Relaxed crystal structures

Gd (R-3m), relaxed in r2SCAN:
{"group": "R-3m", "cell": {"a": 3.665, "c": 26.534}, "sites": [["Gd", "3a", 0, 0, 0], ["Gd", "6c", 0, 0, 0.2231]]}

GdSi2 (I41/amd), relaxed in r2SCAN:
{"group": "I4_1/amd", "origin": 2, "cell": {"a": 4.077, "c": 14.027}, "sites": [["Gd", "4a", 0, 0.75, 0.125], ["Si", "8e", 0, 0.25, 0.2912]]}

GdMgAu (P-62m), relaxed in r2SCAN:
{"group": "P-62m", "cell": {"a": 7.626, "c": 4.127}, "sites": [["Gd", "3f", 0.4113, 0, 0], ["Mg", "3g", 0.756, 0, 0.5], ["Au", "1a", 0, 0, 0], ["Au", "2d", "1/3", "2/3", 0.5]]}

GdAgGe (P-62m), relaxed in r2SCAN:
{"group": "P-62m", "cell": {"a": 7.19, "c": 4.241}, "sites": [["Gd", "3f", 0.4151, 0, 0], ["Ag", "3g", 0.7502, 0, 0.5], ["Ge", "1a", 0, 0, 0], ["Ge", "2d", "1/3", "2/3", 0.5]]}
